Relaxed point defects in NaMoSSe (P-1)

Each is one defect in a periodic cell, named by the atoms that it adds and removes. Nearby atoms may have rearranged, and its site needn't be the most stable one. Unless it was free, the lattice is the bulk crystal's, which may come from another functional.

Se in place of one Na atom (Mo16Na15S16Se17, charge -3), loosely relaxed in r2SCAN+rVV10:
64
Lattice="1.6235 -7.2918 -7.0109 -8.5897 -1.136 -7.0099 8.5626 5.028 -7.0057" pbc="T T T"
Mo -0.314 -4.79 -17.442
Mo 1.435 -0.999 -17.438
Se 1.567 -3.391 -16.078
Se -1.793 -3.268 -16.025
Se 5.162 -3.234 -16.036
S 3.328 -0.289 -15.979
S -3.569 -6.359 -15.886
S -0.016 -0.048 -15.802
Na -1.895 -5.402 -14.059
Na 7.181 -2.271 -14.099
Na -3.491 -2.264 -14.019
Na -0.079 -2.156 -14.008
Na 3.389 -2.163 -14.007
Na -1.547 1.205 -14.003
Na 1.506 1.189 -14.028
S -0.182 -4.352 -12.338
S -3.486 -4.217 -12.093
S 3.427 -4.101 -12.129
S 3.293 1.764 -12.146
Se 1.59 -1.16 -11.929
Se -1.696 -1.084 -11.818
Se 5.156 -1.112 -11.789
S 0.014 1.945 -11.802
Se 8.409 -1.296 -11.744
Se -5.176 -7.3 -11.615
Mo -5.402 -3.681 -10.65
Mo 1.422 -3.626 -10.727
Mo -0.313 -6.017 -10.638
Mo -1.586 -3.533 -10.597
Mo 4.88 2.518 -10.564
Mo -3.283 -5.92 -10.47
Mo 5.267 -3.528 -10.525
Mo -3.668 0.128 -10.511
Mo 3.184 0.132 -10.438
Mo 7 0.278 -10.384
Mo 1.907 2.616 -10.399
Mo 0.175 0.226 -10.31
Se 6.774 3.899 -9.423
Se -6.812 -2.106 -9.292
S 1.58 -5.346 -9.235
Se -3.559 -2.288 -9.247
Se 3.294 -2.318 -9.218
Se 0.008 -2.241 -9.106
S -1.696 -5.165 -8.89
S -1.829 0.698 -8.905
S 5.083 0.816 -8.942
S 1.779 0.951 -8.699
Na 0.091 -4.593 -7.004
Na 3.138 -4.62 -7.042
Na -3.481 -4.216 -7.016
Na -1.79 -1.242 -7.027
Na 1.681 -1.247 -7.026
Na -0.012 1.945 -7.012
Na 3.491 2.002 -6.978
Na -5.581 -1.133 -6.94
S 1.616 -3.355 -5.235
S 5.167 2.958 -5.151
S -1.731 -3.113 -5.055
Se -3.566 -0.167 -5.001
Se 3.389 -0.133 -5.009
Se 0.03 -0.01 -4.957
Mo 0.164 -2.405 -3.599
Mo 1.911 1.389 -3.592
Se 0 -0.003 -0.005

Se in place of one Na atom (Mo16Na15S16Se17, charge -2, atomic moments summing to 0.8 μB), loosely relaxed in r2SCAN+rVV10:
64
Lattice="1.6235 -7.2918 -7.0109 -8.5897 -1.136 -7.0099 8.5626 5.028 -7.0057" pbc="T T T"
Mo -0.33 -4.773 -17.456
Mo 1.43 -0.995 -17.439
Se 1.563 -3.389 -16.089
Se -1.802 -3.269 -16.025
Se 5.162 -3.246 -16.038
S 3.328 -0.294 -15.98
S -3.551 -6.355 -15.878
S -0.024 -0.05 -15.802
Na 7.139 -2.28 -14.086
Na -1.861 -5.393 -14.05
Na -0.082 -2.166 -14.022
Na 3.397 -2.176 -14.01
Na 1.514 1.165 -14.036
S -0.149 -4.344 -12.295
S 3.29 1.774 -12.166
S -3.461 -4.215 -12.084
S 3.404 -4.109 -12.092
Se 1.598 -1.188 -11.948
Se -1.695 -1.09 -11.828
Se 5.148 -1.114 -11.786
S 0.005 2.051 -11.828
Se 8.388 -1.275 -11.739
Se -5.165 -7.28 -11.617
Mo -5.388 -3.686 -10.65
Mo -0.311 -6.033 -10.621
Mo 1.422 -3.632 -10.648
Mo -1.575 -3.538 -10.576
Mo 4.878 2.514 -10.575
Mo -3.281 -5.916 -10.461
Mo 5.259 -3.529 -10.524
Mo -3.662 0.128 -10.512
Mo 3.173 0.136 -10.461
Mo 0.175 0.23 -10.387
Mo 6.985 0.284 -10.385
Mo 1.909 2.631 -10.416
Se 6.762 3.879 -9.42
Se -6.791 -2.128 -9.296
S 1.593 -5.452 -9.207
Se -3.55 -2.288 -9.25
Se 3.292 -2.311 -9.209
Se -0.001 -2.214 -9.088
S 5.058 0.813 -8.951
S -1.692 -5.176 -8.872
S -1.807 0.707 -8.942
S 1.747 0.943 -8.741
Na 0.082 -4.567 -6.999
Na 3.176 -4.564 -7.036
Na -3.481 -4.216 -7.016
Na -1.798 -1.226 -7.025
Na 1.683 -1.236 -7.016
Na -5.541 -1.122 -6.951
Na 5.096 -1.132 -7.013
Na -0.012 1.946 -7.013
Na 3.457 1.99 -6.981
Na 7.008 2.296 -6.99
S 1.62 -3.351 -5.233
S 5.148 2.954 -5.157
S -1.73 -3.108 -5.056
Se -3.564 -0.157 -4.998
Se 3.399 -0.134 -5.01
Se 0.035 -0.013 -4.948
Mo 0.167 -2.406 -3.597
Mo 1.927 1.371 -3.579
Se 0.001 -0.002 -0.005

Se in place of one Mo atom (Mo15Na16S16Se17, charge +2, atomic moments summing to 1.7 μB), loosely relaxed in r2SCAN+rVV10:
64
Lattice="1.6235 -7.2918 -7.0109 -8.5897 -1.136 -7.0099 8.5626 5.028 -7.0057" pbc="T T T"
Mo -0.318 -4.806 -17.574
Mo 1.386 -0.979 -17.501
Se 1.543 -3.414 -16.227
Se -1.77 -3.321 -16.112
Se 5.023 -3.425 -16.023
S 3.207 -0.308 -16.004
S -3.56 -6.388 -15.879
S -0.073 -0.161 -15.831
Na 10.049 -2.266 -14.07
Na -1.821 -5.339 -13.98
Na -0.062 -2.259 -14.049
Na 3.293 -2.232 -14.023
Na 6.737 -2.244 -14.046
Na 1.608 0.857 -13.995
Na -5.148 -5.294 -13.931
Na -3.457 -2.299 -13.946
S 0.013 -4.326 -12.215
S 3.375 1.77 -12.203
S 3.363 -4.144 -12.04
S -0.016 1.998 -12.038
Se -5.296 -7.398 -11.869
S -3.487 -4.268 -11.876
Se 8.417 -1.268 -11.937
Se 1.602 -1.237 -11.93
Se -1.712 -1.131 -11.865
Se 5.117 -1.15 -11.833
Mo -1.436 -3.447 -10.554
Se -3.515 -6.35 -10.526
Mo 0.134 -5.948 -10.491
Mo 1.506 -3.551 -10.532
Mo 5.239 -3.574 -10.534
Mo -5.568 -3.508 -10.521
Mo 3.191 0.131 -10.503
Mo -3.618 0.173 -10.505
Mo 6.98 0.239 -10.481
Mo 0.152 0.256 -10.471
Mo 4.911 2.51 -10.532
Mo 1.873 2.574 -10.532
Se -3.522 -2.265 -9.231
Se 3.37 -2.234 -9.187
Se 6.806 3.922 -9.196
Se 0.033 -2.093 -9.061
S -1.682 -5.276 -9.035
Se -6.974 -2.08 -9.038
S 5.06 0.743 -8.993
S -1.78 0.75 -8.99
S 1.651 -5.182 -8.833
S 1.724 0.949 -8.826
Na -3.471 -4.263 -7.1
Na -1.779 -1.196 -7.073
Na -0.004 1.941 -7.062
Na -0.161 -4.204 -6.993
Na -5.132 -1.165 -7.006
Na 1.749 -1.166 -7.025
Na 6.795 1.951 -7.034
Na 3.382 1.85 -6.919
S 1.579 -3.227 -5.195
S 5.095 2.935 -5.209
S -1.749 -3.034 -5.02
Se -3.381 -0.101 -4.864
Se 0.052 -0.077 -4.902
Se 3.35 -0.097 -4.878
Mo 0.122 -2.405 -3.511
Mo 1.661 1.409 -3.439

Se in place of one Mo atom (Mo15Na16S16Se17, charge +4), loosely relaxed in r2SCAN+rVV10:
64
Lattice="1.6235 -7.2918 -7.0109 -8.5897 -1.136 -7.0099 8.5626 5.028 -7.0057" pbc="T T T"
Mo -0.253 -4.757 -17.57
Mo 1.604 -0.976 -17.523
Se 1.613 -3.363 -16.235
Se -1.735 -3.265 -16.117
Se 5.032 -3.27 -16.111
S 0.005 -0.237 -15.875
S 3.233 -0.207 -15.889
S -3.473 -6.305 -15.834
Na -5.197 -5.34 -14.035
Na -1.783 -5.284 -13.967
Na 1.636 -5.275 -14.016
Na -0.037 -2.316 -14.005
Na 10.166 -2.251 -14.006
Na -3.482 -2.249 -14.017
Na 3.359 -2.214 -14.007
Na 6.727 -2.231 -14.016
Na 1.582 0.844 -13.97
Na -1.718 0.674 -13.927
S 3.342 1.779 -12.226
S -0.063 -4.375 -12.068
S -3.546 -4.129 -12.049
S 3.422 -4.126 -12.043
S 0.001 1.973 -12.044
Se -5.178 -7.374 -11.901
Se 1.608 -1.272 -11.916
Se 8.467 -1.238 -11.897
Se -1.72 -1.159 -11.796
Se 5.13 -1.124 -11.827
Mo -5.436 -3.57 -10.568
Mo 5.29 -3.529 -10.551
Mo 4.877 2.498 -10.564
Se -0.076 -6.655 -10.493
Mo -3.707 -5.855 -10.467
Mo 1.575 -3.589 -10.517
Mo -1.667 -3.51 -10.548
Mo 3.181 0.145 -10.512
Mo -3.591 0.214 -10.491
Mo 0.152 0.238 -10.46
Mo 6.997 0.243 -10.488
Mo 1.874 2.594 -10.538
Se -3.542 -2.219 -9.236
Se 3.377 -2.233 -9.231
Se 6.81 3.658 -9.185
Se -0.025 -2.157 -9.111
Se -6.889 -2.109 -9.089
S -1.867 -5.306 -9.017
S 1.648 -5.334 -8.952
S 5.06 0.742 -9.016
S -1.748 0.819 -8.962
S 1.717 0.973 -8.822
Na -0.128 -4.224 -7.08
Na -5.145 -1.191 -7.086
Na 1.761 -1.179 -7.119
Na -3.432 -4.196 -7.014
Na -1.763 -1.122 -7.026
Na 3.438 1.971 -7.028
S 1.663 -3.233 -5.24
S 5.158 2.973 -5.206
S -1.717 -3.023 -5.029
Se 3.352 -0.053 -4.909
Se -3.594 -0.109 -4.845
Se 0.168 -0.073 -4.829
Mo 0.219 -2.456 -3.542
Mo 1.879 1.471 -3.424

Se in place of one Mo atom (Mo15Na16S16Se17, charge -2, atomic moments summing to 1.7 μB), loosely relaxed in r2SCAN+rVV10:
64
Lattice="1.6235 -7.2918 -7.0109 -8.5897 -1.136 -7.0099 8.5626 5.028 -7.0057" pbc="T T T"
Mo -0.334 -4.805 -17.553
Mo 1.374 -1.022 -17.479
Se 1.538 -3.441 -16.207
Se -1.761 -3.295 -16.093
Se 5.04 -3.388 -16.045
S -3.471 -6.321 -15.836
S 2.961 -0.297 -15.762
S -0.126 -0.19 -15.841
Na 3.354 -2.292 -14.051
Na 6.725 -2.289 -14.071
Na -0.076 -2.294 -14.011
Na 10.157 -2.253 -14
Na -5.15 -5.388 -13.934
Na -1.841 -5.384 -13.928
Na 1.494 0.865 -13.905
S -3.484 -3.809 -12.297
S -0.072 -4.414 -12.197
S 3.345 1.76 -12.218
S 3.383 -4.166 -12.037
S -0.038 1.979 -12.008
Se -5.291 -7.401 -11.897
Se 1.597 -1.294 -11.935
Se 8.402 -1.302 -11.916
Se -1.703 -1.145 -11.821
Se 5.102 -1.149 -11.844
Mo 4.884 2.532 -10.572
Mo -0.076 -6.055 -10.496
Se -3.507 -5.357 -10.501
Mo -5.409 -3.664 -10.523
Mo 1.463 -3.665 -10.537
Mo -1.58 -3.588 -10.543
Mo 5.266 -3.548 -10.533
Mo -3.654 0.119 -10.504
Mo 3.162 0.123 -10.508
Mo 0.153 0.21 -10.479
Mo 6.959 0.233 -10.5
Mo 1.87 2.59 -10.527
Se -3.526 -2.273 -9.205
Se 3.32 -2.28 -9.199
Se 6.799 3.869 -9.214
Se -0.019 -2.193 -9.105
Se -6.852 -2.149 -9.083
S 1.709 -5.396 -8.964
S -1.779 0.737 -8.99
S 5.043 0.793 -9.042
S 1.697 0.936 -8.822
S -1.466 -5.231 -8.711
Na 5.064 -0.997 -7.205
Na -3.503 -4.307 -7.149
Na -1.766 -1.171 -7.01
Na 1.692 -1.193 -7.023
Na -0.023 1.902 -7.021
Na 3.371 1.925 -7
Na 6.793 1.963 -7.011
Na -0.004 -4.214 -6.882
Na -5.159 -1.125 -6.932
S 1.656 -3.279 -5.159
S 5.091 2.899 -5.198
S -1.734 -3.043 -5.034
Se -3.4 -0.151 -4.964
Se 3.355 -0.132 -4.923
Se 0.12 -0.046 -4.856
Mo 0.153 -2.428 -3.514
Mo 1.954 1.384 -3.467

Se in place of one Mo atom (Mo15Na16S16Se17, charge -4), loosely relaxed in r2SCAN+rVV10:
64
Lattice="1.6235 -7.2918 -7.0109 -8.5897 -1.136 -7.0099 8.5626 5.028 -7.0057" pbc="T T T"
Mo -0.318 -4.783 -17.583
Mo 1.405 -1.03 -17.531
Se 1.558 -3.429 -16.223
Se -1.759 -3.284 -16.107
Se 5.026 -3.28 -16.102
S 3.182 -0.361 -15.98
S -0.037 -0.129 -15.877
S -3.367 -6.312 -15.822
Na -0.027 -2.077 -14.22
Na 6.788 -2.279 -14.118
Na -3.425 -2.282 -14.007
Na 3.344 -2.294 -13.988
Na -1.788 0.757 -14.001
Na 1.608 0.869 -14.018
Na -1.718 -5.434 -13.869
Na -5.023 -5.3 -13.865
S -0.076 -3.933 -12.508
S 3.322 1.753 -12.191
S -3.477 -4.175 -12.025
S 3.357 -4.212 -11.986
Se 8.408 -1.293 -11.971
S -0.007 1.989 -12.039
Se -5.261 -7.363 -11.886
Se 1.629 -1.249 -11.919
Se -1.706 -1.134 -11.834
Se 5.109 -1.145 -11.845
Mo -5.43 -3.69 -10.596
Mo -1.571 -3.612 -10.577
Mo -3.568 -5.914 -10.474
Mo 1.388 -3.609 -10.545
Mo 5.267 -3.556 -10.537
Mo -3.611 0.14 -10.52
Mo 3.176 0.135 -10.476
Mo 0.165 0.247 -10.472
Mo 6.988 0.222 -10.485
Mo 4.885 2.516 -10.55
Mo 1.868 2.602 -10.533
Se -0.053 -5.609 -10.437
Se -3.513 -2.27 -9.219
Se 3.308 -2.244 -9.211
Se -6.854 -2.159 -9.115
Se -0.074 -2.125 -9.086
Se 6.775 3.726 -9.108
S 5.058 0.74 -9
S -1.742 0.772 -9.002
S -2.066 -5.194 -8.781
S 1.7 0.98 -8.809
S 2.051 -5.153 -8.726
Na -0.074 -4.29 -7.185
Na -3.542 -4.132 -6.959
Na 1.7 -1.204 -7.035
Na -5.215 -1.147 -7.049
Na 3.395 1.919 -7
Na -1.75 -1.089 -6.91
Na -0.029 1.893 -6.922
S 1.595 -3.313 -5.234
S 5.089 2.921 -5.219
S -1.747 -3.062 -5.035
Se -3.611 -0.216 -4.971
Se 3.41 -0.148 -4.953
Se 0.153 -0.102 -4.908
Mo 0.149 -2.428 -3.562
Mo 2.065 1.354 -3.413
Na -0.08 0.008 -0.141

Se in place of one Mo atom (Mo15Na16S16Se17, charge +3, atomic moments summing to 0.9 μB), loosely relaxed in r2SCAN+rVV10:
64
Lattice="1.6235 -7.2918 -7.0109 -8.5897 -1.136 -7.0099 8.5626 5.028 -7.0057" pbc="T T T"
Mo -0.316 -4.798 -17.571
Mo 1.397 -0.977 -17.5
Se 1.546 -3.414 -16.227
Se -1.779 -3.319 -16.114
Se 5.018 -3.468 -16.021
S 3.207 -0.309 -16.002
S -3.572 -6.406 -15.899
S -0.074 -0.16 -15.839
Na -0.054 -2.256 -14.058
Na 10.043 -2.262 -14.082
Na 6.736 -2.246 -14.051
Na -1.828 -5.341 -13.983
Na 3.285 -2.23 -14.013
Na 1.604 0.861 -13.997
Na -5.141 -5.303 -13.933
Na -3.456 -2.308 -13.932
S 0.009 -4.319 -12.227
S 3.377 1.779 -12.209
S 3.359 -4.143 -12.042
S -0.031 1.996 -12.047
Se 8.414 -1.265 -11.937
Se -1.694 -1.15 -11.855
Se 1.594 -1.216 -11.919
Se -5.302 -7.41 -11.842
S -3.446 -4.293 -11.798
Se 5.113 -1.15 -11.832
Mo -1.424 -3.451 -10.551
Se -3.522 -6.387 -10.496
Mo 0.121 -5.947 -10.512
Mo 5.239 -3.581 -10.54
Mo -5.555 -3.508 -10.517
Mo 1.496 -3.534 -10.546
Mo 3.195 0.141 -10.503
Mo -3.581 0.184 -10.502
Mo 6.979 0.247 -10.485
Mo 0.133 0.287 -10.45
Mo 4.921 2.504 -10.546
Mo 1.87 2.565 -10.536
Se -3.509 -2.258 -9.231
Se 3.37 -2.232 -9.194
Se 6.808 3.925 -9.209
S -1.692 -5.259 -9.074
Se 0.026 -2.083 -9.077
Se -6.978 -2.08 -9.046
S 5.064 0.739 -8.995
S -1.78 0.774 -8.965
S 1.627 -5.162 -8.841
S 1.726 0.936 -8.822
Na -3.472 -4.259 -7.1
Na -1.779 -1.189 -7.066
Na 0.006 1.945 -7.055
Na -0.164 -4.2 -6.995
Na -5.136 -1.166 -7.016
Na 1.755 -1.173 -7.02
Na 6.793 1.949 -7.042
Na 3.383 1.834 -6.902
S 1.595 -3.231 -5.198
S 5.104 2.941 -5.21
S -1.741 -3.036 -5.031
Se -3.397 -0.106 -4.854
Se 0.053 -0.081 -4.908
Se 3.36 -0.093 -4.866
Mo 0.129 -2.406 -3.522
Mo 1.621 1.41 -3.443

Se in place of one Mo atom (Mo15Na16S16Se17, charge +1, atomic moments summing to 0.9 μB), loosely relaxed in r2SCAN+rVV10:
64
Lattice="1.6235 -7.2918 -7.0109 -8.5897 -1.136 -7.0099 8.5626 5.028 -7.0057" pbc="T T T"
Mo -0.319 -4.783 -17.556
Mo 1.385 -0.973 -17.502
Se 1.55 -3.406 -16.219
Se -1.765 -3.283 -16.103
Se 5.021 -3.421 -16.027
S 3.201 -0.305 -16.004
S -3.525 -6.367 -15.877
S -0.069 -0.148 -15.832
Na 10.051 -2.271 -14.07
Na -1.82 -5.333 -13.98
Na -0.056 -2.262 -14.043
Na 6.737 -2.262 -14.033
Na 3.299 -2.229 -14.026
Na 1.605 0.867 -14
Na -5.157 -5.303 -13.949
Na -3.461 -2.304 -13.94
S -0.003 -4.343 -12.212
S 3.366 1.772 -12.207
S 3.387 -4.131 -12.036
S -0.022 1.996 -12.032
Se -5.309 -7.4 -11.882
S -3.497 -4.281 -11.881
Se 8.413 -1.257 -11.938
Se -1.692 -1.156 -11.861
Se 1.611 -1.241 -11.932
Se 5.123 -1.135 -11.833
Se -3.529 -6.346 -10.525
Mo 0.047 -5.962 -10.481
Mo 1.507 -3.563 -10.539
Mo 5.268 -3.559 -10.532
Mo -5.573 -3.501 -10.536
Mo -1.433 -3.465 -10.541
Mo -3.575 0.135 -10.501
Mo 3.191 0.131 -10.501
Mo 0.16 0.257 -10.469
Mo 6.979 0.251 -10.48
Mo 4.902 2.508 -10.532
Mo 1.869 2.575 -10.535
Se -3.516 -2.277 -9.23
Se 3.372 -2.241 -9.19
Se 6.791 3.912 -9.193
Se 0.043 -2.102 -9.057
S -1.733 -5.283 -9.002
Se -6.97 -2.073 -9.046
S 5.06 0.742 -8.991
S -1.763 0.775 -8.973
S 1.649 -5.215 -8.861
S 1.726 0.953 -8.824
Na -3.479 -4.255 -7.09
Na -1.772 -1.179 -7.069
Na -0.159 -4.208 -7.007
Na -5.133 -1.15 -7.025
Na 1.742 -1.158 -7.019
Na 0.003 1.943 -7.047
Na 6.795 1.938 -7.022
Na 3.39 1.853 -6.916
S 1.57 -3.228 -5.205
S 5.111 2.914 -5.2
S -1.752 -3.026 -5.023
Se -3.413 -0.121 -4.872
Se 0.04 -0.061 -4.917
Se 3.35 -0.112 -4.905
Mo 0.115 -2.396 -3.52
Mo 1.718 1.408 -3.452

Se in place of one Mo atom (Mo15Na16S16Se17, charge -1, atomic moments summing to 0.9 μB), loosely relaxed in r2SCAN+rVV10:
64
Lattice="1.6235 -7.2918 -7.0109 -8.5897 -1.136 -7.0099 8.5626 5.028 -7.0057" pbc="T T T"
Mo -0.33 -4.805 -17.549
Mo 1.385 -1.015 -17.479
Se 1.542 -3.435 -16.206
Se -1.759 -3.295 -16.094
Se 5.051 -3.381 -16.04
S -3.478 -6.324 -15.833
S 2.997 -0.303 -15.77
S -0.108 -0.19 -15.833
Na 5.048 0.737 -14.108
Na -5.177 -5.39 -13.964
Na -1.827 -5.393 -13.959
Na -0.075 -2.297 -14.012
Na 3.358 -2.299 -14.042
Na 6.724 -2.303 -14.045
Na 10.169 -2.255 -13.989
Na 1.511 0.855 -13.898
S -3.501 -3.849 -12.305
S -0.086 -4.421 -12.201
S 3.348 1.771 -12.208
S 3.383 -4.173 -12.032
S -0.025 1.989 -12
Se -5.264 -7.376 -11.874
Se 1.602 -1.301 -11.935
Se 8.413 -1.294 -11.913
Se -1.708 -1.145 -11.829
Se 5.111 -1.148 -11.833
Mo -1.596 -3.562 -10.561
Mo 4.892 2.535 -10.564
Mo -0.112 -6.042 -10.482
Se -3.524 -5.347 -10.535
Mo 1.452 -3.669 -10.543
Mo -5.383 -3.634 -10.541
Mo 5.265 -3.551 -10.529
Mo -3.656 0.12 -10.499
Mo 3.165 0.124 -10.509
Mo 0.157 0.209 -10.487
Mo 6.973 0.237 -10.49
Mo 1.881 2.598 -10.517
Se -3.522 -2.268 -9.209
Se 3.312 -2.284 -9.206
Se 6.803 3.875 -9.207
Se -0.03 -2.209 -9.107
Se -6.845 -2.145 -9.079
S 1.685 -5.399 -8.967
S -1.772 0.73 -8.995
S 5.048 0.791 -9.039
S -1.556 -5.253 -8.752
S 1.696 0.934 -8.826
Na 5.06 -1.007 -7.21
Na -1.75 -1.171 -7.012
Na 1.684 -1.188 -7.026
Na -0.019 1.907 -7.022
Na 3.376 1.926 -7.006
Na 6.798 1.965 -7.011
Na -0.032 -4.237 -6.906
Na -5.156 -1.123 -6.934
S 1.657 -3.272 -5.166
S 5.093 2.896 -5.192
S -1.721 -3.04 -5.025
Se -3.393 -0.158 -4.966
Se 3.355 -0.134 -4.922
Se 0.106 -0.04 -4.836
Mo 0.169 -2.43 -3.503
Mo 1.942 1.375 -3.462

Se in place of one Mo atom (Mo15Na16S16Se17, charge -3, atomic moments summing to 0.8 μB), relaxed in r2SCAN+rVV10:
64
Lattice="1.6235 -7.2918 -7.0109 -8.5897 -1.136 -7.0099 8.5626 5.028 -7.0057" pbc="T T T"
Mo -0.319 -4.785 -17.581
Mo 1.4 -1.023 -17.537
Se 1.555 -3.43 -16.231
Se -1.75 -3.282 -16.107
Se 5.029 -3.281 -16.103
S 3.185 -0.358 -15.985
S -0.035 -0.131 -15.874
S -3.387 -6.312 -15.832
Na -0.017 -2.089 -14.212
Na 6.788 -2.285 -14.112
Na -3.429 -2.277 -14.006
Na 3.348 -2.279 -13.995
Na -1.784 0.763 -14.008
Na 1.613 0.866 -14.015
Na -1.721 -5.436 -13.873
Na -5.038 -5.306 -13.867
S -0.054 -3.958 -12.497
S 3.324 1.755 -12.19
S -3.479 -4.171 -12.031
S 3.387 -4.195 -12.006
Se 8.408 -1.291 -11.967
S -0.006 1.988 -12.038
Se -5.256 -7.353 -11.87
Se 1.634 -1.261 -11.914
Se -1.71 -1.134 -11.833
Se 5.114 -1.137 -11.837
Mo -5.432 -3.679 -10.589
Mo -1.578 -3.606 -10.575
Mo -3.556 -5.904 -10.475
Mo 1.437 -3.636 -10.536
Mo 5.275 -3.543 -10.535
Mo -3.626 0.138 -10.528
Mo 3.173 0.132 -10.481
Mo 0.165 0.235 -10.481
Mo 6.992 0.229 -10.486
Mo 4.886 2.518 -10.549
Mo 1.869 2.601 -10.534
Se -0.081 -5.601 -10.436
Se -3.519 -2.274 -9.228
Se 3.322 -2.253 -9.207
Se -6.855 -2.153 -9.109
Se -0.051 -2.139 -9.096
Se 6.776 3.735 -9.117
S 5.054 0.739 -9.003
S -1.758 0.759 -9.01
S -2.05 -5.198 -8.78
S 1.697 0.975 -8.815
S 2.019 -5.195 -8.721
Na -0.078 -4.291 -7.163
Na -3.53 -4.129 -6.954
Na 1.695 -1.199 -7.033
Na -5.214 -1.146 -7.038
Na 3.403 1.92 -7.014
Na -1.748 -1.093 -6.917
Na -0.022 1.892 -6.937
S 1.595 -3.299 -5.234
S 5.091 2.923 -5.219
S -1.743 -3.052 -5.031
Se -3.605 -0.211 -4.969
Se 0.138 -0.087 -4.901
Se 3.386 -0.141 -4.946
Mo 0.152 -2.419 -3.554
Mo 2.013 1.372 -3.421
Na -0.091 -0.017 -0.124

S in place of one Na atom (Mo16Na15S17Se16, charge -1), loosely relaxed in r2SCAN+rVV10:
64
Lattice="1.6235 -7.2918 -7.0109 -8.5897 -1.136 -7.0099 8.5626 5.028 -7.0057" pbc="T T T"
Mo -0.314 -4.8 -17.513
Mo 1.422 -1.019 -17.433
Se 1.562 -3.431 -16.127
Se -1.78 -3.314 -16.048
Se 5.136 -3.276 -16.04
S 3.324 -0.352 -15.958
S -3.544 -6.38 -15.88
S -0.04 -0.122 -15.783
Na 7.181 -2.246 -14.072
Na -1.826 -5.413 -14.049
Na -5.191 -5.346 -13.952
Na -3.452 -2.273 -14.016
Na -0.058 -2.241 -14.024
Na 3.421 -2.226 -13.99
Na 5.068 0.788 -14.024
Na -1.67 0.954 -13.988
Na 1.593 0.955 -14.017
S -0.125 -4.366 -12.26
S 3.323 1.762 -12.176
S 3.392 -4.144 -12.07
S -3.457 -4.209 -12.041
S 0.018 2.032 -11.966
Se 1.606 -1.261 -11.931
Se 8.422 -1.296 -11.766
Se -1.69 -1.129 -11.827
Se 5.153 -1.141 -11.792
Se -5.19 -7.293 -11.631
Mo -0.337 -6.082 -10.629
Mo -5.395 -3.694 -10.575
Mo 1.429 -3.66 -10.572
Mo -1.568 -3.562 -10.553
Mo -3.298 -5.941 -10.45
Mo 5.264 -3.563 -10.53
Mo -3.652 0.103 -10.517
Mo 3.171 0.114 -10.478
Mo 4.881 2.493 -10.541
Mo 1.9 2.612 -10.457
Mo 0.172 0.238 -10.449
Mo 6.993 0.24 -10.404
S 1.595 -5.595 -9.321
Se 6.77 3.859 -9.325
Se -3.536 -2.304 -9.228
Se 3.302 -2.33 -9.203
Se -6.822 -2.162 -9.192
Se -0.009 -2.188 -9.087
S -1.785 0.707 -8.98
S 5.05 0.761 -8.962
S -1.688 -5.21 -8.863
S 1.729 0.939 -8.783
S 1.621 -6.171 -7.372
Na -1.85 -1.201 -7.028
Na 1.679 -1.197 -7.022
Na -0.014 1.911 -7.013
Na 3.438 1.96 -7
Na -0.117 -4.219 -6.93
Na -5.651 -1.063 -6.927
S 1.622 -3.32 -5.172
S 5.127 2.921 -5.184
S -1.739 -3.085 -5.008
Se -3.591 -0.183 -4.986
Se 3.409 -0.177 -4.994
Se 0.031 -0.063 -4.93
Mo 1.947 1.326 -3.59
Mo 0.167 -2.43 -3.53

S in place of one Na atom (Mo16Na15S17Se16, charge -3), loosely relaxed in r2SCAN+rVV10:
64
Lattice="1.6235 -7.2918 -7.0109 -8.5897 -1.136 -7.0099 8.5626 5.028 -7.0057" pbc="T T T"
Mo -0.31 -4.79 -17.447
Mo 1.433 -0.998 -17.438
Se 1.569 -3.391 -16.078
Se -1.79 -3.272 -16.025
Se 5.169 -3.235 -16.035
S 3.325 -0.287 -15.977
S -3.571 -6.357 -15.884
S -0.019 -0.05 -15.801
Na 7.275 -2.274 -14.113
Na -1.907 -5.406 -14.05
Na -3.489 -2.263 -14.018
Na -0.078 -2.154 -14.008
Na 3.406 -2.159 -14.005
Na 1.487 1.23 -14.037
Na -1.509 1.264 -14.001
S -0.183 -4.352 -12.334
S -3.488 -4.212 -12.086
S 3.425 -4.103 -12.128
S 3.295 1.764 -12.15
Se 1.591 -1.162 -11.932
Se -1.697 -1.082 -11.818
Se 5.159 -1.113 -11.789
S 0.021 1.958 -11.811
Se 8.417 -1.297 -11.747
Se -5.18 -7.297 -11.611
Mo 1.422 -3.631 -10.719
Mo -0.315 -6.019 -10.636
Mo -5.406 -3.676 -10.644
Mo -1.587 -3.532 -10.593
Mo 4.882 2.516 -10.565
Mo -3.286 -5.919 -10.469
Mo 5.267 -3.529 -10.526
Mo -3.669 0.129 -10.51
Mo 3.184 0.131 -10.443
Mo 7.003 0.274 -10.389
Mo 1.909 2.618 -10.401
Mo 0.174 0.231 -10.319
Se 6.778 3.895 -9.425
Se -6.821 -2.103 -9.288
S 1.573 -5.358 -9.228
Se -3.561 -2.286 -9.246
Se 3.293 -2.319 -9.219
Se 0.008 -2.237 -9.105
S -1.697 -5.165 -8.886
S -1.828 0.702 -8.908
S 5.085 0.811 -8.947
S 1.778 0.95 -8.704
Na 3.093 -4.691 -7.041
Na 0.109 -4.632 -6.997
Na -3.48 -4.216 -7.016
Na 1.682 -1.25 -7.027
Na -1.803 -1.244 -7.031
Na -0.012 1.945 -7.013
Na 3.499 2.004 -6.986
Na -5.666 -1.129 -6.924
S 1.619 -3.353 -5.234
S 5.167 2.957 -5.154
S -1.729 -3.114 -5.056
Se -3.572 -0.168 -5.001
Se 3.386 -0.129 -5.009
Se 0.027 -0.011 -4.957
Mo 0.165 -2.404 -3.597
Mo 1.906 1.389 -3.589
S 0.001 0.001 -0.005
